Relaxed structures from a DFT study of Zr(NMe2)4 adsorbed on TiN(111), with a full layer of O in the places of the next N, and H on one O in three

They can include metastable forms and reference structures, such as a clean host or a free molecule. Learned potentials proposed many of the starting structures, and made any amorphous part.

A slab (C8H31N67O42Ti84Zr), relaxed in r2SCAN+rVV10 with the first 84 atoms held:
233
Lattice="13.6884 0 0 -6.8442 11.8545 0 0 0 34" pbc="T T F"
O 4.563 0 5
O 1.629 0.565 5
O 12.385 1.129 5
O 9.452 1.694 5
O 6.518 2.258 5
O 3.585 2.822 5
O 0.652 3.387 5
O -2.281 3.951 5
O 8.474 4.516 5
O 5.541 5.08 5
O 2.607 5.645 5
O -0.326 6.21 5
O -3.259 6.774 5
O 7.496 7.338 5
O 4.563 7.903 5
O 1.63 8.467 5
O -1.304 9.032 5
O -4.237 9.597 5
O 6.518 10.161 5
O 3.585 10.726 5
O 0.652 11.29 5
Ti 9.126 0 5.95
Ti 6.192 0.565 5.95
Ti 3.259 1.129 5.95
Ti 0.326 1.694 5.95
Ti 11.081 2.258 5.95
Ti 8.148 2.822 5.95
Ti 5.215 3.387 5.95
Ti 2.281 3.951 5.95
Ti -0.652 4.516 5.95
Ti 10.103 5.08 5.95
Ti 7.17 5.645 5.95
Ti 4.237 6.21 5.95
Ti 1.304 6.774 5.95
Ti -1.63 7.338 5.95
Ti -4.563 7.903 5.95
Ti 6.192 8.467 5.95
Ti 3.259 9.032 5.95
Ti 0.326 9.597 5.95
Ti -2.607 10.161 5.95
Ti -5.541 10.726 5.95
Ti 5.215 11.29 5.95
N 0 0 7.17
N 10.755 0.565 7.17
N 7.822 1.129 7.17
N 4.889 1.694 7.17
N 1.956 2.258 7.17
N -0.978 2.822 7.17
N 9.777 3.387 7.17
N 6.844 3.951 7.17
N 3.911 4.516 7.17
N 0.978 5.08 7.17
N -1.956 5.645 7.17
N 8.8 6.21 7.17
N 5.867 6.774 7.17
N 2.933 7.338 7.17
N 0 7.903 7.17
N -2.933 8.467 7.17
N 7.822 9.032 7.17
N 4.889 9.597 7.17
N 1.956 10.161 7.17
N -0.978 10.726 7.17
N -3.911 11.29 7.17
Ti 4.563 0 8.389
Ti 1.629 0.565 8.389
Ti 12.385 1.129 8.389
Ti 9.452 1.694 8.389
Ti 6.518 2.258 8.389
Ti 3.585 2.822 8.389
Ti 0.652 3.387 8.389
Ti -2.281 3.951 8.389
Ti 8.474 4.516 8.389
Ti 5.541 5.08 8.389
Ti 2.607 5.645 8.389
Ti -0.326 6.21 8.389
Ti -3.259 6.774 8.389
Ti 7.496 7.338 8.389
Ti 4.563 7.903 8.389
Ti 1.63 8.467 8.389
Ti -1.304 9.032 8.389
Ti -4.237 9.597 8.389
Ti 6.518 10.161 8.389
Ti 3.585 10.726 8.389
Ti 0.652 11.29 8.389
N 9.123 0.002 9.613
N 6.199 0.564 9.614
N 3.263 1.128 9.612
N 0.327 1.69 9.611
N 11.088 2.257 9.613
N 8.15 2.818 9.613
N 5.211 3.388 9.613
N 2.286 3.951 9.612
N -0.649 4.509 9.611
N 10.104 5.081 9.609
N 7.175 5.644 9.609
N 4.237 6.205 9.612
N 1.304 6.776 9.613
N -1.624 7.339 9.615
N -4.56 7.902 9.609
N 6.191 8.469 9.614
N 3.266 9.033 9.614
N 0.328 9.593 9.613
N -2.609 10.164 9.614
N -5.533 10.726 9.616
N 5.216 11.287 9.614
Ti 10.755 0.564 10.84
Ti 4.896 1.69 10.838
Ti 1.957 2.255 10.835
Ti -0.965 2.814 10.844
Ti 9.788 3.38 10.829
Ti 6.84 3.946 10.826
Ti 3.912 4.514 10.848
Ti 0.983 5.08 10.835
Ti -1.944 5.636 10.829
Ti 8.806 6.21 10.847
Ti 5.865 6.768 10.831
Ti 2.939 7.338 10.837
Ti -2.928 8.472 10.831
Ti 7.829 9.033 10.835
Ti 1.962 10.158 10.835
Ti -0.975 10.721 10.839
Ti -3.902 11.299 10.846
Ti -6.84 11.849 10.838
Ti 7.83 1.132 10.859
Ti 0.003 7.903 10.855
Ti 4.896 9.595 10.857
N 8.485 4.518 12.049
N 1.644 0.549 12.069
N 12.39 1.142 12.068
N 9.443 1.689 12.069
N 6.53 2.249 12.068
N 3.595 2.833 12.068
N 0.641 3.38 12.062
N -2.282 3.952 12.069
N 5.54 5.077 12.067
N 2.624 5.635 12.068
N -0.318 6.22 12.064
N -3.264 6.771 12.057
N 7.51 7.338 12.053
N 4.568 7.912 12.07
N 1.621 8.462 12.07
N -1.29 9.023 12.069
N -4.234 9.589 12.076
N 6.51 10.155 12.07
N 3.598 10.715 12.072
N 0.658 11.301 12.071
N -2.294 11.845 12.07
Ti 6.111 0.537 13.248
Ti 0.394 1.638 13.244
Ti 11.005 2.241 13.237
Ti 8.168 2.902 13.237
Ti 5.293 3.343 13.246
Ti 2.203 3.922 13.24
Ti -0.638 4.59 13.231
Ti 7.155 5.646 13.243
Ti 4.264 6.286 13.249
Ti 1.371 6.714 13.247
Ti -1.703 7.312 13.236
Ti 6.258 8.411 13.241
Ti -2.547 10.097 13.248
Ti -5.614 10.688 13.25
Ti 2.35 11.801 13.25
Ti 3.28 1.209 13.251
Ti 10.117 5.079 13.293
Ti -4.561 7.903 13.306
Ti 3.181 9.002 13.253
Ti 0.343 9.678 13.25
Ti 5.236 11.375 13.251
O 10.761 0.57 14.277
O 4.899 1.699 14.278
O 1.961 2.257 14.276
O 9.78 3.404 14.305
O 6.865 3.961 14.281
O 0.978 5.076 14.276
O -1.949 5.636 14.27
O 8.806 6.19 14.276
O 5.881 6.762 14.283
O 2.943 7.332 14.277
O -2.931 8.457 14.282
O 7.832 9.022 14.282
O 1.962 10.16 14.279
O -0.975 10.721 14.275
O -6.835 11.85 14.275
O 7.821 1.129 14.382
O -0.971 2.816 14.375
O 3.91 4.508 14.383
O 0.008 7.899 14.383
O 4.895 9.595 14.382
O -3.905 11.287 14.382
H 7.786 1.111 15.342
H -0.932 2.816 15.336
H 3.839 4.472 15.34
H 0.037 7.919 15.344
H 4.89 9.605 15.343
H -3.905 11.288 15.344
H 7.993 5.373 15.796
H 10.392 2.436 16.24
H -0.53 4.775 16.297
H -1.955 6.861 16.274
H 5.735 5.3 16.429
H 6.853 7.35 16.465
H 8.602 7.429 16.598
H 9.521 0.983 16.674
N 7.798 5.486 16.802
H 6.54 3.787 16.883
C 7.713 6.952 17.008
C 10.157 1.778 17.085
C 6.491 4.857 17.081
C -0.939 4.534 17.286
C -2.194 6.595 17.308
H 11.085 1.297 17.425
H -1.017 3.449 17.399
N -2.229 5.152 17.49
H -3.174 7.041 17.533
Zr 9.598 4.52 17.902
H -0.214 4.886 18.034
H -1.472 7.064 17.991
H 6.218 5.038 18.122
H 7.624 7.164 18.075
N 9.497 2.509 18.158
H 8.34 0.903 18.886
C 9.078 1.64 19.233
H 9.929 1.078 19.642
N 9.218 5.318 19.73
H 7.441 4.185 19.781
H 8.634 2.212 20.049
H -2.781 6.515 20.036
C 7.986 4.921 20.381
H 7.314 5.777 20.544
C 9.978 6.247 20.537
H 9.411 7.169 20.73
H 8.178 4.461 21.361
H 10.23 5.81 21.513

A slab (C8H31N67O42Ti84Zr), relaxed in r2SCAN+rVV10 with the first 84 atoms held:
233
Lattice="13.6884 0 0 -6.8442 11.8545 0 0 0 34" pbc="T T F"
O 4.563 0 5
O 1.629 0.565 5
O 12.385 1.129 5
O 9.452 1.694 5
O 6.518 2.258 5
O 3.585 2.822 5
O 0.652 3.387 5
O -2.281 3.951 5
O 8.474 4.516 5
O 5.541 5.08 5
O 2.607 5.645 5
O -0.326 6.21 5
O -3.259 6.774 5
O 7.496 7.338 5
O 4.563 7.903 5
O 1.63 8.467 5
O -1.304 9.032 5
O -4.237 9.597 5
O 6.518 10.161 5
O 3.585 10.726 5
O 0.652 11.29 5
Ti 9.126 0 5.95
Ti 6.192 0.565 5.95
Ti 3.259 1.129 5.95
Ti 0.326 1.694 5.95
Ti 11.081 2.258 5.95
Ti 8.148 2.822 5.95
Ti 5.215 3.387 5.95
Ti 2.281 3.951 5.95
Ti -0.652 4.516 5.95
Ti 10.103 5.08 5.95
Ti 7.17 5.645 5.95
Ti 4.237 6.21 5.95
Ti 1.304 6.774 5.95
Ti -1.63 7.338 5.95
Ti -4.563 7.903 5.95
Ti 6.192 8.467 5.95
Ti 3.259 9.032 5.95
Ti 0.326 9.597 5.95
Ti -2.607 10.161 5.95
Ti -5.541 10.726 5.95
Ti 5.215 11.29 5.95
N 0 0 7.17
N 10.755 0.565 7.17
N 7.822 1.129 7.17
N 4.889 1.694 7.17
N 1.956 2.258 7.17
N -0.978 2.822 7.17
N 9.777 3.387 7.17
N 6.844 3.951 7.17
N 3.911 4.516 7.17
N 0.978 5.08 7.17
N -1.956 5.645 7.17
N 8.8 6.21 7.17
N 5.867 6.774 7.17
N 2.933 7.338 7.17
N 0 7.903 7.17
N -2.933 8.467 7.17
N 7.822 9.032 7.17
N 4.889 9.597 7.17
N 1.956 10.161 7.17
N -0.978 10.726 7.17
N -3.911 11.29 7.17
Ti 4.563 0 8.389
Ti 1.629 0.565 8.389
Ti 12.385 1.129 8.389
Ti 9.452 1.694 8.389
Ti 6.518 2.258 8.389
Ti 3.585 2.822 8.389
Ti 0.652 3.387 8.389
Ti -2.281 3.951 8.389
Ti 8.474 4.516 8.389
Ti 5.541 5.08 8.389
Ti 2.607 5.645 8.389
Ti -0.326 6.21 8.389
Ti -3.259 6.774 8.389
Ti 7.496 7.338 8.389
Ti 4.563 7.903 8.389
Ti 1.63 8.467 8.389
Ti -1.304 9.032 8.389
Ti -4.237 9.597 8.389
Ti 6.518 10.161 8.389
Ti 3.585 10.726 8.389
Ti 0.652 11.29 8.389
N 9.125 0.002 9.612
N 6.199 0.565 9.612
N 3.261 1.125 9.612
N 0.325 1.695 9.613
N 11.088 2.259 9.613
N 8.15 2.819 9.612
N 5.213 3.389 9.613
N 2.288 3.952 9.614
N -0.649 4.512 9.613
N 10.102 5.081 9.613
N 7.177 5.645 9.613
N 4.239 6.205 9.612
N 1.303 6.775 9.613
N -1.622 7.338 9.612
N -4.561 7.898 9.611
N 6.191 8.469 9.612
N 3.266 9.032 9.613
N 0.328 9.592 9.611
N -2.609 10.163 9.612
N -5.534 10.726 9.613
N 5.217 11.286 9.612
Ti 10.761 0.563 10.834
Ti 7.828 1.129 10.85
Ti 4.894 1.691 10.834
Ti 1.96 2.257 10.835
Ti 9.783 3.383 10.836
Ti 6.849 3.95 10.835
Ti 0.983 5.078 10.837
Ti -1.951 5.643 10.835
Ti 5.872 6.771 10.835
Ti 2.938 7.335 10.834
Ti -2.928 8.464 10.831
Ti 7.826 9.03 10.833
Ti 4.894 9.595 10.85
Ti 1.961 10.158 10.832
Ti -0.974 10.724 10.831
Ti -3.906 11.29 10.85
Ti -6.838 11.851 10.835
Ti -0.972 2.822 10.852
Ti 3.916 4.515 10.851
Ti 8.805 6.208 10.85
Ti 0.006 7.901 10.851
N 1.643 0.554 12.069
N 12.391 1.139 12.069
N 9.444 1.689 12.067
N 6.533 2.249 12.066
N 3.59 2.832 12.069
N 0.644 3.381 12.069
N -2.268 3.941 12.069
N 8.48 4.525 12.07
N 5.532 5.075 12.068
N 2.619 5.636 12.071
N -0.319 6.22 12.07
N -3.266 6.767 12.065
N 7.508 7.327 12.066
N 4.57 7.912 12.067
N 1.621 8.461 12.066
N -1.29 9.023 12.065
N -4.231 9.607 12.065
N 6.51 10.155 12.068
N 3.599 10.715 12.065
N 0.658 11.299 12.063
N -2.29 11.849 12.065
Ti 6.121 0.538 13.244
Ti 0.391 1.639 13.25
Ti 5.28 3.333 13.247
Ti 10.168 5.026 13.25
Ti -1.701 7.311 13.248
Ti -4.545 7.977 13.242
Ti 6.258 8.414 13.248
Ti 3.186 9.004 13.245
Ti 0.343 9.673 13.25
Ti -2.543 10.108 13.246
Ti 2.346 11.804 13.239
Ti 3.277 1.205 13.252
Ti 11.006 2.228 13.254
Ti 8.166 2.898 13.256
Ti 2.206 3.923 13.254
Ti -0.634 4.594 13.253
Ti 7.096 5.617 13.254
Ti 4.255 6.287 13.252
Ti 1.367 6.722 13.256
Ti -5.614 10.697 13.253
Ti 5.233 11.367 13.252
O 10.759 0.558 14.27
O 4.896 1.691 14.262
O 1.963 2.254 14.271
O 9.785 3.384 14.27
O 6.849 3.948 14.271
O 0.985 5.078 14.272
O -1.951 5.644 14.27
O 5.874 6.771 14.269
O 2.941 7.338 14.271
O -2.927 8.465 14.257
O 7.83 9.027 14.267
O 1.963 10.156 14.257
O -0.973 10.725 14.268
O -6.837 11.85 14.269
O 7.826 1.119 14.383
O -0.973 2.819 14.384
O 3.917 4.512 14.384
O 8.807 6.209 14.385
O 0.001 7.91 14.386
O 4.892 9.592 14.383
O -3.903 11.283 14.384
H 7.837 1.078 15.346
H -0.972 2.815 15.346
H 3.921 4.509 15.346
H 8.809 6.213 15.348
H -0.006 7.967 15.349
H 4.891 9.587 15.346
H -3.9 11.254 15.348
H -4.228 9.069 16.285
H -2.532 7.189 16.376
H 1.971 8.672 16.395
H 2.094 11.16 16.396
H -1.569 11.806 16.384
H 3.968 1.038 16.882
H 5.646 1.582 16.946
C 4.993 0.714 17.13
C -3.945 9.302 17.321
C -2.373 7.496 17.419
C 1.552 8.755 17.409
C 1.651 11.143 17.402
H -4.081 10.377 17.49
H 7.918 0.209 17.553
H 0.915 7.879 17.585
N -2.583 8.914 17.613
N 0.808 9.981 17.598
H -1.349 7.211 17.693
H -4.665 8.784 17.976
H -3.045 6.896 18.055
H 2.396 8.674 18.114
H 2.486 11.169 18.122
Zr -1.101 10.111 18.404
N 5.107 0.2 18.477
H 3.715 1.51 19.374
H 5.395 2.06 19.435
C 4.755 1.166 19.486
N -0.902 9.439 20.339
H 4.861 0.728 20.48
H -2.794 8.551 20.494
H 1.064 10.162 20.509
C -1.889 8.693 21.089
C 0.321 9.615 21.096
H -1.514 7.7 21.379
H 0.766 8.649 21.381
H -2.172 9.213 22.017
H 0.146 10.178 22.025

A slab (C8H31N67O42Ti84Zr), relaxed in r2SCAN+rVV10 with the first 84 atoms held:
233
Lattice="13.6884 0 0 -6.8442 11.8545 0 0 0 34" pbc="T T F"
O 4.563 0 5
O 1.629 0.565 5
O 12.385 1.129 5
O 9.452 1.694 5
O 6.518 2.258 5
O 3.585 2.822 5
O 0.652 3.387 5
O -2.281 3.951 5
O 8.474 4.516 5
O 5.541 5.08 5
O 2.607 5.645 5
O -0.326 6.21 5
O -3.259 6.774 5
O 7.496 7.338 5
O 4.563 7.903 5
O 1.63 8.467 5
O -1.304 9.032 5
O -4.237 9.597 5
O 6.518 10.161 5
O 3.585 10.726 5
O 0.652 11.29 5
Ti 9.126 0 5.95
Ti 6.192 0.565 5.95
Ti 3.259 1.129 5.95
Ti 0.326 1.694 5.95
Ti 11.081 2.258 5.95
Ti 8.148 2.822 5.95
Ti 5.215 3.387 5.95
Ti 2.281 3.951 5.95
Ti -0.652 4.516 5.95
Ti 10.103 5.08 5.95
Ti 7.17 5.645 5.95
Ti 4.237 6.21 5.95
Ti 1.304 6.774 5.95
Ti -1.63 7.338 5.95
Ti -4.563 7.903 5.95
Ti 6.192 8.467 5.95
Ti 3.259 9.032 5.95
Ti 0.326 9.597 5.95
Ti -2.607 10.161 5.95
Ti -5.541 10.726 5.95
Ti 5.215 11.29 5.95
N 0 0 7.17
N 10.755 0.565 7.17
N 7.822 1.129 7.17
N 4.889 1.694 7.17
N 1.956 2.258 7.17
N -0.978 2.822 7.17
N 9.777 3.387 7.17
N 6.844 3.951 7.17
N 3.911 4.516 7.17
N 0.978 5.08 7.17
N -1.956 5.645 7.17
N 8.8 6.21 7.17
N 5.867 6.774 7.17
N 2.933 7.338 7.17
N 0 7.903 7.17
N -2.933 8.467 7.17
N 7.822 9.032 7.17
N 4.889 9.597 7.17
N 1.956 10.161 7.17
N -0.978 10.726 7.17
N -3.911 11.29 7.17
Ti 4.563 0 8.389
Ti 1.629 0.565 8.389
Ti 12.385 1.129 8.389
Ti 9.452 1.694 8.389
Ti 6.518 2.258 8.389
Ti 3.585 2.822 8.389
Ti 0.652 3.387 8.389
Ti -2.281 3.951 8.389
Ti 8.474 4.516 8.389
Ti 5.541 5.08 8.389
Ti 2.607 5.645 8.389
Ti -0.326 6.21 8.389
Ti -3.259 6.774 8.389
Ti 7.496 7.338 8.389
Ti 4.563 7.903 8.389
Ti 1.63 8.467 8.389
Ti -1.304 9.032 8.389
Ti -4.237 9.597 8.389
Ti 6.518 10.161 8.389
Ti 3.585 10.726 8.389
Ti 0.652 11.29 8.389
N 9.124 -0.001 9.606
N 6.194 0.562 9.609
N 3.264 1.12 9.617
N 0.328 1.695 9.613
N 11.087 2.258 9.608
N 8.148 2.82 9.606
N 5.216 3.388 9.614
N 2.285 3.95 9.615
N -0.651 4.513 9.61
N 10.102 5.085 9.614
N 7.18 5.647 9.612
N 4.24 6.205 9.611
N 1.3 6.776 9.614
N -1.625 7.337 9.618
N -4.56 7.903 9.616
N 6.194 8.469 9.613
N 3.267 9.031 9.612
N 0.328 9.596 9.613
N -2.605 10.161 9.616
N -5.537 10.727 9.617
N 5.217 11.285 9.615
Ti 10.756 0.559 10.816
Ti 7.822 1.126 10.834
Ti 4.895 1.686 10.842
Ti 1.973 2.246 10.834
Ti 9.778 3.392 10.815
Ti 6.86 3.956 10.837
Ti 0.982 5.084 10.827
Ti -1.95 5.645 10.838
Ti 5.872 6.773 10.834
Ti 2.935 7.332 10.832
Ti 0.002 7.913 10.841
Ti -2.925 8.474 10.841
Ti 7.828 9.028 10.843
Ti 1.971 10.159 10.84
Ti -0.977 10.727 10.846
Ti -3.913 11.276 10.842
Ti -6.84 11.85 10.838
Ti -0.98 2.819 10.86
Ti 3.912 4.511 10.851
Ti 8.811 6.213 10.858
Ti 4.901 9.598 10.853
N 12.397 1.129 12.049
N 9.46 1.69 12.038
N 6.526 2.24 12.049
N -2.268 3.956 12.048
N 4.573 0.004 12.085
N 1.635 0.564 12.081
N 3.59 2.831 12.066
N 0.644 3.382 12.06
N 8.482 4.519 12.064
N 5.534 5.079 12.06
N 2.62 5.633 12.066
N -0.325 6.2 12.076
N -3.272 6.758 12.08
N 7.511 7.327 12.072
N 4.567 7.916 12.066
N 1.617 8.454 12.06
N -1.293 9.014 12.073
N -4.231 9.616 12.08
N 6.5 10.165 12.079
N 3.592 10.723 12.064
N 0.648 11.299 12.053
Ti 11.091 2.264 13.212
Ti 8.147 2.833 13.206
Ti 5.27 3.337 13.224
Ti 2.208 3.921 13.244
Ti 10.146 4.992 13.248
Ti 7.099 5.616 13.247
Ti 4.256 6.288 13.248
Ti 1.361 6.713 13.242
Ti 6.259 8.414 13.247
Ti 3.18 9.002 13.243
Ti 0.34 9.663 13.239
Ti 5.196 11.376 13.241
Ti 2.278 11.826 13.233
Ti 6.211 0.565 13.311
Ti 3.293 1.204 13.255
Ti 0.342 1.692 13.306
Ti -0.651 4.511 13.322
Ti -1.712 7.297 13.255
Ti -4.545 7.991 13.257
Ti -2.533 10.117 13.255
Ti -5.628 10.714 13.256
O 6.857 3.942 14.243
O 1.975 10.158 14.243
O 13.67 0.017 14.284
O 4.92 1.702 14.283
O 1.965 2.249 14.268
O -0.986 2.805 14.267
O 0.979 5.075 14.267
O -1.948 5.629 14.267
O 5.872 6.766 14.271
O 2.935 7.335 14.265
O -2.923 8.464 14.274
O 7.82 9.036 14.278
O -0.956 10.729 14.281
O 10.655 0.637 14.37
O 7.944 1.155 14.391
O 9.761 3.288 14.389
O 3.915 4.512 14.378
O 8.81 6.2 14.383
O 0.005 7.898 14.382
O 4.888 9.589 14.37
O -3.905 11.29 14.391
H 3.888 4.509 15.34
H 8.846 6.213 15.346
H 0.011 7.898 15.344
H 4.909 9.551 15.331
H -3.898 11.281 15.352
H 12.254 1.261 15.722
H 6.831 2.654 15.672
Zr 9.486 1.751 16.098
H -2.556 4.458 16.112
H 0.735 10.987 16.101
N 7.141 2.574 16.637
H 4.427 10.993 16.612
H 6.21 11.221 16.628
H 6.177 0.71 16.702
N 11.89 1.145 16.665
H 7.702 4.597 16.793
H 5.957 4.309 16.94
H 1.815 9.937 17.02
C 5.252 11.583 17.014
H -0.902 2.996 17.07
C 10.672 4.501 17.096
H 10.021 5.398 17.125
C 1.252 10.883 17.051
C 6.951 3.92 17.194
N 8.98 0.149 17.305
C 6.23 1.624 17.288
H 5.218 2.041 17.364
N 9.93 3.303 17.409
C -0.96 2.005 17.511
H 0.056 1.601 17.591
H -2.22 4.69 17.832
H 0.501 10.789 17.85
H 5.243 11.474 18.096
H 6.595 1.388 18.289
H 7.042 3.89 18.278
H 12.297 2.081 18.51
C 9.485 0.054 18.661
C 9.529 3.329 18.799
H 3.091 10.922 18.846
H 10.244 0.81 18.868
H 8.794 2.555 19.026
H 9.082 4.299 19.066
H 8.677 0.177 19.4
H 10.387 3.187 19.478

The free adsorbate (C8H24N4Zr), relaxed in r2SCAN+rVV10:
37
C8H24N4Zr
Zr -0.027 0.059 0.004
C 2.514 -1.293 -1.054
N 1.845 -0.023 -0.876
C 2.633 1.071 -1.394
H 2.68 -1.533 -2.115
H 3.497 -1.306 -0.558
H 1.926 -2.109 -0.62
H 3.611 1.14 -0.892
H 2.118 2.022 -1.245
H 2.834 0.96 -2.472
C -2.718 -0.733 -1.48
N -1.452 -1.13 -0.91
C -1.217 -2.548 -1.063
H -3.56 -1.26 -1.005
H -2.883 0.339 -1.346
H -2.771 -0.951 -2.558
H -0.276 -2.843 -0.586
H -1.161 -2.852 -2.12
H -2.014 -3.144 -0.593
C 1.422 -0.553 2.682
N 0.19 -0.648 1.928
C -0.822 -1.389 2.651
H 2.184 -0.019 2.11
H 1.825 -1.547 2.933
H 1.275 -0.017 3.632
H -1.735 -1.475 2.057
H -0.483 -2.407 2.899
H -1.083 -0.898 3.601
C -1.003 2.99 1.013
N -0.67 1.997 0.022
C -0.82 2.483 -1.335
H -0.872 2.578 2.014
H -0.366 3.882 0.925
H -2.045 3.327 0.917
H -0.555 1.699 -2.062
H -1.854 2.786 -1.558
H -0.168 3.344 -1.544

A slab (C8H31N67O42Ti84Zr), relaxed in rev-vdW-DF2 with the first 84 atoms held:
233
Lattice="13.7076 0 0 -6.8538 11.8711 0 0 0 34.0476" pbc="T T F"
O 4.569 0 5.007
O 1.631 0.566 5.007
O 12.402 1.131 5.007
O 9.465 1.696 5.007
O 6.527 2.261 5.007
O 3.59 2.826 5.007
O 0.653 3.392 5.007
O -2.284 3.956 5.007
O 8.486 4.522 5.007
O 5.549 5.087 5.007
O 2.611 5.653 5.007
O -0.327 6.219 5.007
O -3.264 6.784 5.007
O 7.506 7.348 5.007
O 4.569 7.914 5.007
O 1.632 8.479 5.007
O -1.306 9.045 5.007
O -4.243 9.61 5.007
O 6.527 10.175 5.007
O 3.59 10.741 5.007
O 0.653 11.306 5.007
Ti 9.139 0 5.958
Ti 6.201 0.566 5.958
Ti 3.264 1.131 5.958
Ti 0.327 1.696 5.958
Ti 11.097 2.261 5.958
Ti 8.159 2.826 5.958
Ti 5.222 3.392 5.958
Ti 2.284 3.956 5.958
Ti -0.653 4.522 5.958
Ti 10.117 5.087 5.958
Ti 7.18 5.653 5.958
Ti 4.243 6.219 5.958
Ti 1.306 6.784 5.958
Ti -1.632 7.348 5.958
Ti -4.569 7.914 5.958
Ti 6.201 8.479 5.958
Ti 3.264 9.045 5.958
Ti 0.327 9.61 5.958
Ti -2.611 10.175 5.958
Ti -5.549 10.741 5.958
Ti 5.222 11.306 5.958
N 0 0 7.18
N 10.77 0.566 7.18
N 7.833 1.131 7.18
N 4.896 1.696 7.18
N 1.959 2.261 7.18
N -0.979 2.826 7.18
N 9.791 3.392 7.18
N 6.854 3.956 7.18
N 3.917 4.522 7.18
N 0.979 5.087 7.18
N -1.959 5.653 7.18
N 8.812 6.219 7.18
N 5.875 6.784 7.18
N 2.937 7.348 7.18
N 0 7.914 7.18
N -2.937 8.479 7.18
N 7.833 9.045 7.18
N 4.896 9.61 7.18
N 1.959 10.175 7.18
N -0.979 10.741 7.18
N -3.917 11.306 7.18
Ti 4.569 0 8.401
Ti 1.631 0.566 8.401
Ti 12.402 1.131 8.401
Ti 9.465 1.696 8.401
Ti 6.527 2.261 8.401
Ti 3.59 2.826 8.401
Ti 0.653 3.392 8.401
Ti -2.284 3.956 8.401
Ti 8.486 4.522 8.401
Ti 5.549 5.087 8.401
Ti 2.611 5.653 8.401
Ti -0.327 6.219 8.401
Ti -3.264 6.784 8.401
Ti 7.506 7.348 8.401
Ti 4.569 7.914 8.401
Ti 1.632 8.479 8.401
Ti -1.306 9.045 8.401
Ti -4.243 9.61 8.401
Ti 6.527 10.175 8.401
Ti 3.59 10.741 8.401
Ti 0.653 11.306 8.401
N 9.138 0.003 9.626
N 6.209 0.566 9.627
N 3.265 1.126 9.626
N 0.325 1.698 9.627
N 11.103 2.261 9.627
N 8.163 2.825 9.625
N 5.223 3.39 9.625
N 2.291 3.956 9.626
N -0.651 4.518 9.627
N 10.116 5.09 9.627
N 7.183 5.652 9.625
N 4.245 6.212 9.626
N 1.306 6.784 9.623
N -1.627 7.348 9.624
N -4.568 7.909 9.626
N 6.2 8.481 9.627
N 3.271 9.045 9.627
N 0.328 9.608 9.623
N -2.612 10.176 9.627
N -5.542 10.741 9.627
N 5.224 11.301 9.626
Ti 6.858 3.954 10.85
Ti 0.989 5.082 10.847
Ti -1.96 5.65 10.849
Ti 2.948 7.342 10.845
Ti -2.937 8.473 10.847
Ti 1.964 10.179 10.844
Ti -0.973 10.745 10.846
Ti -6.849 11.868 10.849
Ti 10.775 0.562 10.852
Ti 7.84 1.135 10.862
Ti 4.899 1.692 10.851
Ti 1.961 2.259 10.851
Ti -0.974 2.827 10.871
Ti 9.799 3.39 10.851
Ti 3.926 4.516 10.862
Ti 8.809 6.215 10.862
Ti 5.88 6.782 10.853
Ti 0.005 7.913 10.863
Ti 7.839 9.043 10.851
Ti 4.899 9.608 10.872
Ti -3.91 11.303 10.87
N 1.646 0.554 12.084
N 12.408 1.142 12.085
N 9.455 1.688 12.082
N 6.542 2.248 12.08
N 3.595 2.84 12.083
N 0.645 3.386 12.083
N -2.272 3.947 12.085
N 8.495 4.535 12.081
N 5.536 5.082 12.081
N 2.616 5.65 12.085
N -0.323 6.224 12.072
N -3.256 6.781 12.087
N 7.522 7.337 12.081
N 4.575 7.923 12.084
N 1.63 8.475 12.067
N -1.297 9.036 12.069
N -4.237 9.619 12.081
N 6.519 10.168 12.084
N 3.603 10.731 12.082
N 0.657 11.305 12.084
N -2.292 11.865 12.081
Ti 6.13 0.531 13.259
Ti 3.287 1.211 13.265
Ti 0.395 1.641 13.265
Ti 11.017 2.233 13.269
Ti 8.178 2.907 13.262
Ti 5.289 3.334 13.261
Ti 2.207 3.934 13.266
Ti -0.633 4.601 13.264
Ti 10.188 5.04 13.262
Ti 7.103 5.623 13.26
Ti 4.251 6.299 13.266
Ti 1.317 6.771 13.286
Ti -1.633 7.346 13.31
Ti -4.543 7.986 13.256
Ti 6.269 8.42 13.264
Ti 3.189 9.016 13.258
Ti 0.33 9.622 13.287
Ti -2.546 10.119 13.256
Ti -5.625 10.709 13.267
Ti 5.24 11.386 13.266
Ti 2.344 11.807 13.262
O 10.772 0.558 14.302
O 4.907 1.687 14.305
O 1.966 2.261 14.302
O 9.798 3.393 14.302
O 6.86 3.953 14.301
O 0.987 5.088 14.302
O -1.949 5.655 14.31
O 5.878 6.779 14.302
O 2.934 7.346 14.313
O 0.014 7.918 14.318
O -2.927 8.473 14.303
O 7.847 9.038 14.305
O 1.956 10.167 14.307
O -0.971 10.728 14.307
O -6.846 11.867 14.303
O 7.84 1.131 14.401
O -0.975 2.822 14.406
O 3.924 4.516 14.407
O 8.809 6.212 14.406
O 4.904 9.607 14.407
O -3.91 11.305 14.404
H 7.852 1.166 15.372
H -0.977 2.804 15.378
H 3.955 4.486 15.378
H 8.751 6.18 15.376
H 4.947 9.625 15.377
H -3.924 11.324 15.376
H 0.559 8.103 15.929
H -3.004 6.928 16.23
H -4.219 9.159 16.305
H 1.938 6.24 16.546
H 2.894 8.374 16.494
H -0.865 10.949 16.49
H 0.209 6.003 16.843
H 1.942 9.843 16.826
N 0.848 8.024 16.944
C 2.101 8.8 17.13
H 7.122 0.276 17.154
C 1.09 6.575 17.163
C -2.844 7.084 17.31
H 5.359 0.489 17.37
C -3.903 9.272 17.356
C -0.681 11.61 17.363
H -1.92 6.527 17.57
N -2.706 8.5 17.632
H -3.721 10.337 17.573
H -3.667 6.616 17.887
H -4.743 8.939 17.997
H 1.298 6.383 18.226
H 2.416 8.754 18.184
Zr -0.837 8.887 18.262
N -0.595 10.87 18.615
H 7.479 0.382 19.66
C -0.333 11.707 19.765
H 5.726 0.596 19.897
N -0.604 7.901 20.033
H -2.371 6.772 20.19
H 1.239 8.935 20.195
C -1.437 6.948 20.74
C 0.639 8.179 20.735
H -0.288 11.102 20.682
H 1.267 7.271 20.841
H -0.922 5.976 20.87
H -1.701 7.317 21.751
H 0.455 8.578 21.751
